Relaxed structures from a DFT study of P at the coincidence interface of Rh(111) with O-terminated α-quartz SiO2(0001)

They can include metastable forms and reference structures, such as a clean host or a free molecule. Learned potentials proposed many of the starting structures, and made any amorphous part.

A periodic cell (O48PRh91Si20), relaxed in r2SCAN with the first 25 atoms held:
160
Lattice="9.4058 2.3273 0 -6.7184 6.982 0 1.2485 0.1723 25.9086" pbc="T T T"
Si 6.759 2.801 22.11
Si -1.368 5.138 22.058
Si 3.538 5.823 22.062
Si 2.086 1.313 22.208
O 3.373 4.377 22.746
O -1.417 3.805 22.944
O 6.399 4.162 22.872
O -1.533 6.417 23.088
O -4.511 6.906 23.083
O 6.554 1.607 23.213
O 1.36 2.375 23.244
O 3.611 6.901 23.314
Rh -2.983 6.443 24.559
Rh 3.714 4.147 24.734
Rh -0.254 1.803 24.829
Rh 5.121 1.808 24.815
Rh 1.062 4.144 24.845
Rh 6.403 4.155 24.824
Rh -0.327 6.392 24.82
Rh 5.032 6.444 24.834
Rh 1.053 8.769 24.837
Rh 3.719 8.832 24.817
Rh 2.431 1.874 24.937
Rh -1.655 4.065 24.865
Rh 2.333 6.461 24.858
Rh 2.514 0.873 1.047
Rh 3.831 3.203 1.035
Rh 6.526 3.214 1.039
Rh -0.211 5.52 1.03
Rh 5.147 5.528 1.049
Rh 1.161 7.866 1.047
Rh -0.184 0.855 1.107
Rh -1.555 3.203 1.102
Rh 1.164 3.21 1.112
Rh -2.915 5.526 1.055
Rh 2.486 5.522 1.115
Rh -1.538 7.84 1.118
Rh 3.851 7.861 1.058
Rh 7.873 2.404 3.243
Rh -4.223 4.748 3.241
Rh -0.189 2.411 3.268
Rh 2.501 2.41 3.257
Rh 5.192 2.406 3.273
Rh -1.545 4.73 3.275
Rh 1.148 4.746 3.27
Rh 3.841 4.736 3.262
Rh 6.532 4.729 3.267
Rh -5.561 7.063 3.262
Rh -2.866 7.063 3.286
Rh -0.193 7.058 3.255
Rh 2.496 7.061 3.289
Rh 1.162 1.643 5.469
Rh 3.848 1.639 5.466
Rh 6.535 1.64 5.462
Rh -2.874 3.96 5.461
Rh -0.182 3.97 5.456
Rh 2.502 3.966 5.462
Rh 5.192 3.965 5.453
Rh 7.883 3.962 5.462
Rh -4.216 6.295 5.464
Rh -1.523 6.29 5.465
Rh 1.168 6.298 5.468
Rh 3.845 6.289 5.462
Rh 2.505 8.624 5.468
Rh -1.516 3.195 7.649
Rh 3.863 3.209 7.64
Rh -0.165 5.527 7.641
Rh 5.201 5.526 7.64
Rh 3.851 7.824 7.646
Rh -0.172 0.868 7.665
Rh 2.502 0.866 7.654
Rh 1.16 3.202 7.674
Rh 6.553 3.198 7.664
Rh -2.864 5.514 7.659
Rh 2.506 5.515 7.708
Rh -1.519 7.849 7.668
Rh 1.179 7.856 7.66
Rh 5.197 2.431 9.801
Rh -2.861 7.058 9.807
Rh -0.166 7.067 9.816
Rh 5.204 7.067 9.821
Rh -0.166 2.402 9.897
Rh 2.52 2.421 9.853
Rh 7.876 2.403 9.905
Rh -1.489 4.694 9.854
Rh 3.838 4.75 9.863
Rh 6.544 4.721 9.855
Rh 1.201 4.753 9.911
Rh -5.552 7.033 9.859
Rh 2.521 7.067 9.94
P 1.397 1.463 11.682
Rh 3.825 1.619 11.945
Rh -2.818 3.977 11.95
Rh -1.538 6.256 11.901
Rh 6.505 1.687 11.995
Rh -0.141 4.026 12.047
Rh 5.202 3.982 11.96
Rh 7.884 3.999 12.049
Rh 3.899 6.362 12.04
Rh -4.221 6.341 12.12
Rh 1.12 6.423 12.081
Rh 2.516 8.686 12.066
Rh 2.515 4.026 12.246
O 5.451 6.015 13.627
O 5.085 1.421 13.72
O 3.957 3.723 13.749
O 1.131 4.078 13.796
O 7.952 4.064 14.004
O 2.665 8.751 14.018
O 0.39 6.605 14.139
O -3.707 6.236 14.283
Rh -1.656 6.53 14.342
Si 4.438 2.562 14.763
Si 8.908 3.071 14.849
Si -3.626 4.693 14.841
Si 1.156 5.348 14.836
O -2.012 4.704 15.329
O 2.62 5.848 15.286
O 0.768 1.596 15.421
O 3.349 1.794 15.665
O 5.595 3.141 15.708
O 4.992 6.517 16.14
O 8.121 2.528 16.166
O 0.411 4.879 16.202
Si 1.968 1.502 16.475
Si 3.505 6.076 16.615
Si -1.085 4.618 16.717
Si 6.652 2.559 16.787
O -4.797 7.045 17.227
O -0.533 8.048 17.187
O -1.277 3.156 17.324
O 3.502 4.701 17.453
O 1.875 2.618 17.638
O 3.009 7.271 17.578
O -1.501 5.75 17.796
O 6.615 3.49 18.101
Si 3.756 8.511 18.312
Si 2.597 3.801 18.452
Si -0.97 7.148 18.454
Si 7.306 4.862 18.579
O 9.293 2.367 19.026
O 6.171 5.906 18.989
O 1.426 4.654 19.149
O -2.165 7.851 19.281
O 0.294 6.949 19.44
O 4.758 8.011 19.471
O 3.575 3.264 19.605
O -1.093 2.298 19.82
Si 1.057 5.774 20.248
Si 5.682 6.893 20.162
Si 4.367 2.083 20.349
Si 9.106 3.306 20.327
O 5.811 2.598 20.82
O 1.174 1.298 20.881
O -2.48 5.278 20.895
O 2.365 6.289 21.032
O 4.9 5.999 21.232
O 0.077 5.173 21.36
O 8.277 2.652 21.545
O 3.571 1.621 21.674

A periodic cell (O48PRh91Si20), relaxed in r2SCAN with the first 25 atoms held:
160
Lattice="9.4058 2.3273 0 -6.7184 6.982 0 1.2485 0.1723 25.9086" pbc="T T T"
Si 6.759 2.801 22.11
Si -1.368 5.138 22.058
Si 3.538 5.823 22.062
Si 2.086 1.313 22.208
O 3.373 4.377 22.746
O -1.417 3.805 22.944
O 6.399 4.162 22.872
O -1.533 6.417 23.088
O -4.511 6.906 23.083
O 6.554 1.607 23.213
O 1.36 2.375 23.244
O 3.611 6.901 23.314
Rh -2.983 6.443 24.559
Rh 3.714 4.147 24.734
Rh -0.254 1.803 24.829
Rh 5.121 1.808 24.815
Rh 1.062 4.144 24.845
Rh 6.403 4.155 24.824
Rh -0.327 6.392 24.82
Rh 5.032 6.444 24.834
Rh 1.053 8.769 24.837
Rh 3.719 8.832 24.817
Rh 2.431 1.874 24.937
Rh -1.655 4.065 24.865
Rh 2.333 6.461 24.858
Rh 2.504 0.868 1.039
Rh 3.822 3.199 1.032
Rh 6.516 3.21 1.035
Rh -2.925 5.524 1.05
Rh -0.219 5.517 1.027
Rh 5.138 5.524 1.043
Rh 1.151 7.863 1.044
Rh -0.199 0.852 1.101
Rh -1.567 3.2 1.101
Rh 1.153 3.206 1.109
Rh 2.476 5.517 1.109
Rh -1.549 7.835 1.115
Rh 3.84 7.856 1.056
Rh 2.481 2.401 3.25
Rh 7.848 2.395 3.237
Rh -4.247 4.744 3.232
Rh -5.585 7.056 3.245
Rh -0.206 2.404 3.259
Rh 5.169 2.398 3.27
Rh -1.568 4.725 3.265
Rh 1.13 4.737 3.266
Rh 3.822 4.727 3.252
Rh 6.513 4.727 3.26
Rh -0.216 7.047 3.252
Rh -2.891 7.054 3.279
Rh 2.475 7.051 3.279
Rh 1.13 1.624 5.449
Rh -2.918 3.947 5.449
Rh 7.851 3.947 5.444
Rh -0.217 3.956 5.44
Rh 5.162 3.954 5.443
Rh 3.822 1.626 5.459
Rh 6.503 1.63 5.455
Rh 2.476 3.953 5.45
Rh -4.252 6.287 5.458
Rh -1.554 6.275 5.46
Rh 1.137 6.289 5.454
Rh 3.813 6.286 5.458
Rh 2.47 8.608 5.452
Rh 2.456 0.845 7.64
Rh -0.217 0.854 7.643
Rh -1.548 3.176 7.624
Rh 1.124 3.183 7.643
Rh 3.807 3.183 7.647
Rh -2.915 5.499 7.634
Rh -0.217 5.517 7.616
Rh 5.156 5.513 7.627
Rh 6.506 3.179 7.652
Rh 2.464 5.504 7.678
Rh -1.569 7.833 7.665
Rh 1.133 7.835 7.655
Rh 3.799 7.835 7.663
Rh -0.235 2.391 9.801
Rh 2.454 2.423 9.803
Rh 5.165 2.405 9.795
Rh -1.621 4.732 9.784
Rh 1.12 4.726 9.827
Rh 3.796 4.721 9.835
Rh 6.493 4.705 9.827
Rh -0.216 7.044 9.813
Rh -2.936 7.078 9.841
Rh 5.124 7.076 9.811
Rh 7.841 2.362 9.895
Rh -5.603 7.045 9.884
Rh 2.469 7.026 9.932
Rh 3.799 1.661 11.916
Rh -2.973 3.948 11.928
Rh 5.187 3.915 11.924
Rh -0.371 3.956 11.921
Rh -1.592 6.262 11.89
Rh 6.477 1.607 12.03
Rh 1.202 1.82 11.984
Rh 7.854 3.953 11.993
Rh 3.827 6.242 12.031
Rh 2.497 8.623 12.045
Rh 1.149 6.234 12.071
Rh -4.227 6.338 12.093
P 1.756 4.017 12.596
O 4.04 3.197 13.495
O 5.416 5.956 13.687
O 8.145 4.152 13.94
O -1.057 8.303 13.97
O 2.701 8.75 13.99
O 0.56 6.393 14.116
O 1.636 3.985 14.202
O -3.559 6.193 14.263
Rh -1.461 6.418 14.33
Si 4.664 2.381 14.747
Si 9.001 3.095 14.818
Si -3.529 4.662 14.84
Si 1.363 5.366 15.054
O -1.893 4.598 15.293
O 0.924 1.521 15.391
O 2.78 5.971 15.446
O 3.544 1.631 15.638
O 5.593 3.258 15.733
O 8.149 2.64 16.128
O 5.155 6.603 16.225
O 0.497 4.946 16.339
Si 2.136 1.506 16.441
Si -1.036 4.651 16.732
Si 6.691 2.666 16.782
Si 3.687 6.187 16.756
O -0.465 8.147 17.195
O -4.676 7.148 17.347
O -1.194 3.221 17.412
O 2.058 2.756 17.462
O 3.655 4.843 17.629
O 3.117 7.397 17.64
O -1.518 5.844 17.707
O 6.647 3.581 18.106
Si -0.939 7.2 18.416
Si 3.815 8.642 18.392
Si 2.676 3.855 18.457
Si 7.313 4.948 18.622
O 9.304 2.499 19.018
O 6.17 6.009 18.976
O 1.443 4.629 19.145
O -2.136 7.863 19.267
O 0.317 6.93 19.395
O 3.566 3.243 19.635
O 4.744 8.11 19.595
O -1.145 2.37 19.907
Si 1.062 5.761 20.232
Si 5.669 6.941 20.192
Si 4.377 2.068 20.358
Si 9.09 3.378 20.357
O 5.821 2.591 20.817
O 1.166 1.358 20.889
O -2.484 5.305 20.915
O 2.364 6.28 21.026
O 4.9 5.996 21.227
O 0.068 5.176 21.339
O 8.282 2.661 21.551
O 3.58 1.591 21.675

A periodic cell (O48PRh92Si20), relaxed in r2SCAN with the first 25 atoms held:
161
Lattice="9.4058 2.3273 0 -6.7184 6.982 0 1.2485 0.1723 25.9086" pbc="T T T"
Si 6.759 2.801 22.11
Si -1.368 5.138 22.058
Si 3.538 5.823 22.062
Si 2.086 1.313 22.208
O 3.373 4.377 22.746
O -1.417 3.805 22.944
O 6.399 4.162 22.872
O -1.533 6.417 23.088
O -4.511 6.906 23.083
O 6.554 1.607 23.213
O 1.36 2.375 23.244
O 3.611 6.901 23.314
Rh -2.983 6.443 24.559
Rh 3.714 4.147 24.734
Rh -0.254 1.803 24.829
Rh 5.121 1.808 24.815
Rh 1.062 4.144 24.845
Rh 6.403 4.155 24.824
Rh -0.327 6.392 24.82
Rh 5.032 6.444 24.834
Rh 1.053 8.769 24.837
Rh 3.719 8.832 24.817
Rh 2.431 1.874 24.937
Rh -1.655 4.065 24.865
Rh 2.333 6.461 24.858
Rh 2.523 0.884 1.036
Rh 3.839 3.213 1.027
Rh 6.533 3.225 1.03
Rh -2.906 5.537 1.042
Rh -0.202 5.531 1.022
Rh 5.156 5.54 1.039
Rh 1.169 7.88 1.037
Rh 3.862 7.874 1.044
Rh -0.178 0.868 1.097
Rh -1.545 3.216 1.095
Rh 1.174 3.224 1.099
Rh 2.497 5.536 1.105
Rh -1.529 7.852 1.105
Rh 2.519 2.433 3.236
Rh 7.888 2.426 3.226
Rh -4.204 4.772 3.217
Rh 1.172 4.769 3.248
Rh 3.862 4.758 3.244
Rh 6.554 4.754 3.246
Rh -5.545 7.087 3.239
Rh -0.176 7.08 3.235
Rh -0.17 2.434 3.252
Rh 5.208 2.429 3.26
Rh -1.523 4.756 3.258
Rh -2.852 7.087 3.261
Rh 2.517 7.085 3.266
Rh 1.191 1.668 5.439
Rh 3.874 1.668 5.444
Rh 6.561 1.675 5.435
Rh -2.844 3.997 5.429
Rh -0.16 4 5.426
Rh 2.531 3.996 5.428
Rh 5.217 3.996 5.431
Rh 7.912 3.993 5.435
Rh -4.191 6.327 5.432
Rh -1.502 6.325 5.433
Rh 1.193 6.337 5.431
Rh 3.875 6.333 5.435
Rh 2.535 8.657 5.439
Rh -0.138 0.909 7.645
Rh 2.535 0.906 7.632
Rh -1.476 3.234 7.628
Rh 1.194 3.245 7.609
Rh 3.892 3.241 7.625
Rh 6.587 3.236 7.629
Rh -2.823 5.567 7.626
Rh -0.136 5.583 7.594
Rh 2.543 5.572 7.637
Rh 5.252 5.583 7.577
Rh -1.483 7.9 7.641
Rh 1.212 7.901 7.623
Rh 3.883 7.884 7.635
Rh 3.945 4.832 9.729
Rh -0.11 2.458 9.817
Rh 2.577 2.455 9.788
Rh 5.255 2.502 9.805
Rh -1.484 4.775 9.797
Rh 1.195 4.819 9.762
Rh 6.624 4.787 9.788
Rh -2.84 7.124 9.784
Rh -0.128 7.134 9.782
Rh 5.241 7.141 9.787
Rh 7.961 2.463 9.853
Rh -5.496 7.122 9.875
Rh 2.561 7.116 9.902
Rh 2.607 4.126 11.828
Rh 3.95 1.719 11.925
Rh 6.591 1.741 11.931
Rh -2.785 4.025 11.919
Rh 5.277 4.043 11.911
Rh -0.144 4.067 11.918
Rh -1.486 6.329 11.86
Rh 7.983 4.04 12.038
Rh 1.159 6.417 12.043
Rh 3.927 6.374 11.974
Rh 2.593 8.705 12.035
Rh 1.29 1.742 12.073
Rh -4.149 6.361 12.066
P 1.939 3.193 13.631
O 5.464 5.83 13.608
O 4.793 1.418 13.816
O 8.117 4.111 14.019
O 2.689 8.716 13.998
O 0.286 6.66 14.148
O -3.797 6.081 14.238
Rh -1.783 6.465 14.308
O 0.837 4.064 14.365
O 3.081 3.239 14.739
Si 5.728 6.873 14.819
Si 8.994 3.039 14.85
Si 0.994 5.567 15.082
Si 4.284 2.211 15.153
O -2.074 4.656 15.374
O 2.507 5.976 15.386
O 0.926 1.435 15.511
O 5.522 3.01 15.767
O 8.131 2.526 16.14
O 4.927 6.401 16.135
O 3.545 1.223 16.19
O 0.254 5.238 16.474
Si 1.992 1.244 16.71
Si 3.465 5.976 16.687
Si 6.682 2.523 16.809
Si -1.231 4.722 16.818
O -0.445 8.018 17.27
O -1.266 3.236 17.398
O 3.409 4.522 17.375
O -4.96 6.803 17.386
O 1.856 2.443 17.785
O 2.984 7.031 17.808
O -1.761 5.822 17.875
O 6.637 3.513 18.073
Si 2.548 3.718 18.495
Si -1.041 7.154 18.501
Si 3.634 8.33 18.514
Si 7.305 4.87 18.605
O 6.134 5.879 19.021
O 9.17 2.236 19.145
O 1.378 4.6 19.152
O -2.208 7.932 19.289
O 0.201 6.87 19.49
O 3.568 3.333 19.671
O 4.675 7.956 19.672
O -1.095 2.269 19.837
Si 5.687 6.848 20.229
Si 1.043 5.727 20.261
Si 4.362 2.134 20.384
Si 9.094 3.284 20.375
O 5.836 2.611 20.804
O 1.184 1.284 20.864
O -2.447 5.266 20.87
O 2.389 6.258 20.983
O 4.951 5.941 21.311
O 0.109 5.141 21.417
O 8.298 2.668 21.624
O 3.577 1.645 21.701

A periodic cell (O48PRh92Si20), relaxed in r2SCAN with the first 25 atoms held:
161
Lattice="9.4058 2.3273 0 -6.7184 6.982 0 1.2485 0.1723 25.9086" pbc="T T T"
Si 6.759 2.801 22.11
Si -1.368 5.138 22.058
Si 3.538 5.823 22.062
Si 2.086 1.313 22.208
O 3.373 4.377 22.746
O -1.417 3.805 22.944
O 6.399 4.162 22.872
O -1.533 6.417 23.088
O -4.511 6.906 23.083
O 6.554 1.607 23.213
O 1.36 2.375 23.244
O 3.611 6.901 23.314
Rh -2.983 6.443 24.559
Rh 3.714 4.147 24.734
Rh -0.254 1.803 24.829
Rh 5.121 1.808 24.815
Rh 1.062 4.144 24.845
Rh 6.403 4.155 24.824
Rh -0.327 6.392 24.82
Rh 5.032 6.444 24.834
Rh 1.053 8.769 24.837
Rh 3.719 8.832 24.817
Rh 2.431 1.874 24.937
Rh -1.655 4.065 24.865
Rh 2.333 6.461 24.858
Rh 2.512 0.874 1.04
Rh 3.83 3.205 1.032
Rh 6.525 3.216 1.033
Rh -2.917 5.528 1.044
Rh -0.214 5.521 1.027
Rh 5.146 5.53 1.041
Rh 1.159 7.87 1.043
Rh -0.188 0.858 1.099
Rh -1.557 3.206 1.1
Rh 1.161 3.212 1.106
Rh 2.483 5.524 1.107
Rh -1.541 7.842 1.11
Rh 3.85 7.861 1.054
Rh 2.496 2.412 3.245
Rh 7.867 2.409 3.236
Rh 3.838 4.738 3.248
Rh -4.229 4.755 3.228
Rh -5.566 7.067 3.247
Rh -0.197 7.063 3.242
Rh -0.191 2.415 3.261
Rh 5.187 2.411 3.265
Rh -1.547 4.736 3.267
Rh 6.529 4.735 3.253
Rh 1.148 4.751 3.258
Rh -2.871 7.067 3.274
Rh 2.491 7.066 3.279
Rh 1.154 1.645 5.448
Rh 6.529 1.65 5.449
Rh -2.879 3.972 5.431
Rh -0.194 3.974 5.445
Rh 2.496 3.968 5.441
Rh 5.187 3.97 5.44
Rh 7.874 3.97 5.449
Rh -1.535 6.3 5.443
Rh 1.159 6.308 5.446
Rh 3.84 6.296 5.442
Rh 3.841 1.647 5.459
Rh -4.223 6.301 5.453
Rh 2.5 8.63 5.452
Rh -0.186 0.869 7.638
Rh 2.491 0.859 7.635
Rh 1.145 3.215 7.634
Rh 3.835 3.201 7.641
Rh -2.86 5.521 7.637
Rh 2.497 5.531 7.65
Rh 5.203 5.547 7.591
Rh -0.185 5.555 7.603
Rh 1.166 7.86 7.65
Rh -1.522 3.194 7.658
Rh 6.533 3.204 7.651
Rh 3.84 7.837 7.653
Rh -1.53 7.862 7.653
Rh -0.191 2.409 9.839
Rh 2.504 2.395 9.821
Rh 5.192 2.442 9.815
Rh -1.502 4.721 9.842
Rh 1.147 4.744 9.836
Rh 3.871 4.74 9.782
Rh 6.553 4.746 9.825
Rh -5.549 7.037 9.834
Rh -2.876 7.078 9.812
Rh -0.192 7.091 9.803
Rh 5.218 7.09 9.791
Rh 7.88 2.414 9.884
Rh 2.512 7.089 9.903
P 2.542 4.699 11.635
Rh 1.143 1.574 11.889
Rh -2.815 3.997 11.935
Rh -1.522 6.281 11.901
Rh 3.866 1.698 11.956
Rh 6.49 1.748 11.983
Rh 5.185 4.002 11.963
Rh 2.522 8.669 12.047
Rh -0.117 4.01 12.1
Rh 7.908 4.009 12.06
Rh -4.18 6.368 12.07
Rh 1.093 6.45 12.1
Rh 3.946 6.392 12.06
Rh 2.237 3.299 13.213
O 5.487 5.939 13.63
O 4.926 1.506 13.75
O 8.13 4.104 14.025
O 2.748 8.761 13.991
O 0.675 4.232 14.104
O -3.782 6.194 14.229
O 0.279 6.825 14.184
Rh -1.762 6.596 14.33
O 3.69 3.728 14.509
Si 9.089 3.098 14.849
Si -3.666 4.666 14.832
Si 0.965 5.586 14.978
Si 4.492 2.478 15.054
O 1.057 1.551 15.347
O 2.474 6.018 15.324
O -2.075 4.775 15.383
O 5.841 2.995 15.724
O 3.626 1.51 16.042
O 4.914 6.502 16.11
O 8.368 2.59 16.228
O 0.3 5.209 16.408
Si 2.09 1.401 16.589
Si 3.436 6.066 16.615
Si 6.888 2.513 16.845
Si -1.186 4.759 16.801
O -4.85 6.959 17.301
O -0.28 8.014 17.293
O -1.263 3.271 17.373
O 3.435 4.652 17.388
O 1.873 2.564 17.691
O 2.99 7.19 17.686
O -1.677 5.865 17.873
O 6.739 3.5 18.108
Si 3.71 8.45 18.396
Si 2.558 3.808 18.459
Si -0.979 7.204 18.505
Si 7.346 4.899 18.602
O 6.155 5.882 19.016
O 9.248 2.328 19.079
O 1.377 4.672 19.128
O 4.539 1.023 19.222
O 0.193 6.929 19.578
O 4.729 7.994 19.555
O 3.541 3.369 19.655
O -1.051 2.331 19.842
Si 5.688 6.879 20.191
Si 9.105 3.314 20.348
Si 1.037 5.75 20.281
Si 4.349 2.168 20.356
O 5.809 2.644 20.819
O 1.183 1.291 20.877
O -2.454 5.281 20.877
O 2.375 6.271 21.015
O 4.927 5.992 21.278
O 0.109 5.119 21.42
O 8.281 2.666 21.569
O 3.569 1.641 21.668

A slab (O48PRh92Si20), relaxed in r2SCAN with the first 25 atoms held:
161
Lattice="9.4058 2.3273 0 -6.7184 6.982 0 0 0 39.36" pbc="T T F"
Si 6.759 2.801 15.211
Si -1.368 5.138 15.159
Si 3.538 5.823 15.162
Si 2.086 1.313 15.308
O 3.373 4.377 15.846
O -1.417 3.805 16.044
O 6.399 4.162 15.973
O -1.533 6.417 16.189
O -4.511 6.906 16.183
O 1.36 2.375 16.344
O -0.164 8.589 16.314
O 3.611 6.901 16.414
Rh -2.983 6.443 17.659
Rh 3.714 4.147 17.835
Rh -0.254 1.803 17.93
Rh 5.121 1.808 17.916
Rh 1.062 4.144 17.946
Rh 6.403 4.155 17.924
Rh -0.327 6.392 17.92
Rh 5.032 6.444 17.935
Rh -5.687 6.505 17.917
Rh 1.053 8.769 17.938
Rh 2.431 1.874 18.037
Rh -1.655 4.065 17.965
Rh 2.333 6.461 17.959
O -1.009 1.526 6.526
O 3.759 2.569 6.522
O -4.145 4.893 6.539
O 0.38 6.108 6.5
O 3.197 3.741 7.47
O -4.7 6.043 7.516
O -0.065 7.269 7.523
O -1.519 2.646 7.562
Si 0.859 6.036 8.043
Si -0.592 1.415 8.086
Si 4.125 2.561 8.099
Si -3.801 4.828 8.119
O 2.368 6.278 8.492
O 0.896 1.686 8.586
O 5.583 2.908 8.636
O -2.352 5.138 8.697
O 3.455 1.51 9.122
O 8.155 2.642 9.065
O 0.23 5.002 9.106
O 4.897 6.105 9.116
Si 1.969 1.364 9.742
Si 6.69 2.545 9.748
Si 3.394 5.96 9.692
Si -1.22 4.815 9.792
O 3.217 4.478 10.315
O -4.936 6.851 10.318
O -0.269 8.047 10.334
O -1.295 3.298 10.352
O 3.126 7.009 10.894
O 1.786 2.401 10.975
O 6.607 3.579 10.986
O -1.405 5.822 11.044
Si -5.677 6.042 11.511
Si -2.098 2.58 11.568
Si 2.478 3.737 11.56
Si -0.883 7.244 11.599
O -3.244 3.576 12.082
O 1.358 4.685 12.22
O 2.532 9.228 12.166
O -2.123 8.009 12.3
O 3.554 3.381 12.709
O -4.617 5.715 12.672
O 0.302 7.035 12.679
O -1.087 2.246 12.791
Si -3.703 4.544 13.283
Si -0.313 0.957 13.398
Si 4.353 2.175 13.425
Si 1.046 5.783 13.368
O 5.796 2.666 13.923
O 1.147 1.296 13.987
O -2.453 5.267 13.987
O 2.383 6.27 14.119
O 4.921 5.984 14.359
O 0.096 5.159 14.495
O 8.267 2.674 14.641
O 3.553 1.639 14.726
Rh 5.076 3.374 20.045
Rh 7.77 3.383 20.047
Rh 1.029 5.692 20.043
Rh 1.056 1.027 20.118
Rh 3.758 1.041 20.057
Rh -3.013 3.374 20.058
Rh -0.313 3.374 20.116
Rh 2.404 3.38 20.121
Rh -4.313 5.702 20.07
Rh -1.671 5.696 20.062
Rh 3.727 5.691 20.123
Rh -0.295 8.01 20.129
Rh 2.404 8.039 20.058
Rh -1.639 2.572 22.275
Rh 1.049 2.579 22.288
Rh 3.738 2.574 22.262
Rh 6.425 2.576 22.286
Rh 9.107 2.572 22.258
Rh -2.988 4.917 22.253
Rh -0.306 4.899 22.29
Rh 2.39 4.91 22.283
Rh 5.078 4.901 22.266
Rh -4.327 7.231 22.271
Rh -1.631 7.231 22.297
Rh 1.043 7.224 22.276
Rh 3.733 7.228 22.296
Rh -0.298 1.797 24.467
Rh 2.394 1.8 24.481
Rh 5.081 1.8 24.483
Rh -1.65 4.129 24.471
Rh 1.043 4.136 24.475
Rh 3.738 4.125 24.468
Rh 6.419 4.13 24.47
Rh -5.671 6.452 24.471
Rh -2.986 6.452 24.476
Rh -0.298 6.455 24.483
Rh 2.392 6.459 24.478
Rh 5.077 6.454 24.476
Rh 1.046 8.783 24.475
Rh 1.054 1.034 26.669
Rh 3.728 1.032 26.677
Rh -0.297 3.336 26.664
Rh -2.983 3.354 26.671
Rh 2.385 3.363 26.668
Rh 5.069 3.362 26.675
Rh 7.765 3.352 26.676
Rh -4.326 5.684 26.685
Rh -1.636 5.676 26.679
Rh 1.049 5.681 26.676
Rh 3.734 5.685 26.693
Rh -0.297 8.016 26.694
Rh 2.4 8.016 26.674
Rh -1.642 2.575 28.85
Rh 9.117 2.569 28.844
Rh -0.285 4.896 28.839
Rh -1.642 7.243 28.831
Rh 1.057 2.578 28.854
Rh 3.74 2.582 28.869
Rh 6.421 2.576 28.868
Rh -2.981 4.913 28.861
Rh 2.39 4.926 28.872
Rh 5.079 4.914 28.86
Rh -4.318 7.226 28.875
Rh 1.053 7.237 28.853
Rh 3.72 7.236 28.883
Rh -0.288 1.813 31.009
Rh 2.389 1.809 31.017
Rh 5.057 1.857 31.032
Rh -1.65 4.103 31.007
Rh 1.053 4.098 31
Rh 3.735 4.141 31.019
Rh 6.416 4.154 31.014
Rh -0.353 6.364 30.973
Rh -5.65 6.48 31.012
Rh 5.08 6.473 31.021
Rh -2.976 6.464 31.076
Rh 1.058 8.885 31.077
Rh 2.417 6.455 31.154
P 0.853 7.303 32.653
Rh -1.334 7.404 33.071
